Relaxed surfaces of Bi3RuO7 (C2221)

Miller indices refer to the conventional cell with roughly a = 7.9 Å, b = 10.8 Å, c = 7.6 Å. A slab's termination, or an adsorbate's site, needn't be the most stable one. Unless it was free, the lattice is the bulk crystal's, which may come from another functional.

A (011) slab (24 Bi, 56 O and 8 Ru atoms), relaxed in HSE06+D4 with the first 44 atoms held:
88
Lattice="7.7841 0 0 0 13.0941 0 0 0 26.107" pbc="T T F"
O 3.891 10.397 6.139
O 2.505 7.946 6.344
O 5.401 7.949 6.378
O 1.2 1.121 6.577
O 6.233 1.115 6.77
O 3.861 4.484 6.98
O 0.031 10.948 6.984
Ru 3.901 8.85 7.123
Bi 5.8 12.006 7.126
Bi 2.103 11.75 7.168
Bi 4.271 2.276 7.303
Bi 2.104 5.775 7.313
Bi 7.415 8.83 7.292
Ru 7.781 2.163 7.369
Bi 5.594 5.689 7.499
O 6.173 3.414 7.811
O 1.248 3.558 7.79
O 3.934 12.958 8.008
O 0.03 6.473 8.084
O 5.512 9.769 8.174
O 2.549 9.896 8.299
O 3.862 7.093 8.37
O 7.765 1.711 9.165
O 6.419 12.277 9.248
O 1.542 12.325 9.312
O 3.892 2.372 9.565
O 0 8.939 9.578
O 5.203 5.353 9.716
O 2.348 5.467 9.741
Bi 1.832 3.299 10.135
Bi 5.952 3.227 10.239
Bi 3.551 0.103 10.267
Ru 7.775 0.103 10.267
Bi 0.341 6.65 10.267
Ru 3.901 6.65 10.267
Bi 5.952 10.074 10.294
Bi 1.832 10.001 10.398
O 2.348 7.834 10.792
O 5.203 7.948 10.817
O 0 4.362 10.955
O 3.892 10.929 10.969
O 1.544 1.004 11.197
O 6.473 1.067 11.295
O 0 11.659 11.479
O 3.93 5.996 12.079
O 5.262 3.524 12.326
O 2.531 3.644 12.301
O 3.884 0.229 12.87
O 0.091 6.739 12.891
O 1.329 9.799 12.894
O 6.356 9.799 12.89
Ru 3.912 4.505 13.232
Bi 5.753 7.604 13.307
Ru 7.775 10.989 13.334
Bi 2.03 1.304 13.411
Bi 4.221 11.032 13.395
Bi 5.701 1.288 13.519
Bi 7.536 4.576 13.502
Bi 2.043 7.637 13.478
O 1.324 12.334 13.949
O 6.195 12.172 14.006
O 5.501 5.305 14.203
O 0.002 2.277 14.428
O 3.884 2.88 14.393
O 2.648 5.529 14.378
O 4.059 8.776 14.36
O 0.021 10.532 15.197
O 6.526 7.599 15.251
O 1.533 7.93 15.536
O 3.883 11.353 15.491
O 0.176 4.925 15.591
O 5.119 0.978 15.726
O 2.305 1.185 15.851
Bi 1.616 11.929 16.107
Ru 3.907 2.454 16.193
Bi 5.89 12.08 16.259
Bi 2.033 5.821 16.449
Bi 0.475 2.266 16.458
Bi 6.09 5.906 16.512
Ru 7.674 8.799 16.454
Bi 3.936 8.967 16.489
O 7.757 0.138 16.603
O 4.104 6.873 16.681
O 2.503 3.568 16.761
O 5.959 9.579 16.921
O 5.195 3.326 16.996
O 7.576 7.3 17.512
O 0.948 9.834 17.451

A (011) slab with OH added as an adsorbate (24 Bi, 1 H, 57 O and 8 Ru atoms, net moment 1 μB), relaxed in HSE06+D4 with the first 44 atoms held:
90
Lattice="7.7841 0 0 0 13.0941 0 0 0 26.107" pbc="T T F"
O 3.891 10.397 6.139
O 2.505 7.946 6.344
O 5.401 7.949 6.378
O 1.2 1.121 6.577
O 6.233 1.115 6.77
O 3.861 4.484 6.98
O 0.031 10.948 6.984
Ru 3.901 8.85 7.123
Bi 5.8 12.006 7.126
Bi 2.103 11.75 7.168
Bi 4.271 2.276 7.303
Bi 2.104 5.775 7.313
Bi 7.415 8.83 7.292
Ru 7.781 2.163 7.369
Bi 5.594 5.689 7.499
O 6.173 3.414 7.811
O 1.248 3.558 7.79
O 3.934 12.958 8.008
O 0.03 6.473 8.084
O 5.512 9.769 8.174
O 2.549 9.896 8.299
O 3.862 7.093 8.37
O 7.765 1.711 9.165
O 6.419 12.277 9.248
O 1.542 12.325 9.312
O 3.892 2.372 9.565
O 0 8.939 9.578
O 5.203 5.353 9.716
O 2.348 5.467 9.741
Bi 1.832 3.299 10.135
Bi 5.952 3.227 10.239
Bi 3.551 0.103 10.267
Ru 7.775 0.103 10.267
Bi 0.341 6.65 10.267
Ru 3.901 6.65 10.267
Bi 5.952 10.074 10.294
Bi 1.832 10.001 10.398
O 2.348 7.834 10.792
O 5.203 7.948 10.817
O 0 4.362 10.955
O 3.892 10.929 10.969
O 1.544 1.004 11.197
O 6.473 1.067 11.295
O 0 11.659 11.479
O 3.914 5.989 12.081
O 2.524 3.621 12.299
O 5.29 3.575 12.335
O 3.889 0.224 12.882
O 0.075 6.722 12.892
O 1.283 9.772 12.916
O 6.315 9.807 12.875
Ru 3.885 4.467 13.251
Bi 5.741 7.663 13.287
Bi 2.045 1.35 13.415
Ru 7.748 10.983 13.358
Bi 4.204 11.095 13.394
Bi 5.683 1.344 13.535
Bi 7.542 4.568 13.462
Bi 2.011 7.636 13.5
O 6.17 12.181 13.998
O 1.326 12.316 13.95
O 5.481 5.306 14.257
O 0.033 2.275 14.412
O 3.888 2.861 14.369
O 2.575 5.484 14.357
O 4.047 8.734 14.372
O 7.719 10.523 15.199
O 6.563 7.676 15.253
O 3.877 11.321 15.517
O 0.119 4.869 15.587
O 1.487 7.879 15.581
O 5.153 0.968 15.683
O 2.301 1.122 15.813
Bi 1.644 11.995 16.075
Ru 3.895 2.339 16.298
Bi 5.897 12.091 16.261
Bi 0.476 2.278 16.447
Bi 2.001 5.719 16.429
Bi 5.931 5.696 16.382
Ru 7.627 8.671 16.549
Bi 3.931 8.907 16.479
O 7.743 0.148 16.579
O 2.457 3.536 16.64
O 4.04 6.774 16.607
O 5.209 3.512 16.731
O 5.933 9.451 17.043
O 0.86 9.796 17.396
O 7.577 7.306 17.612
O 3.84 1.516 18.032
H 4.38 2.032 18.637
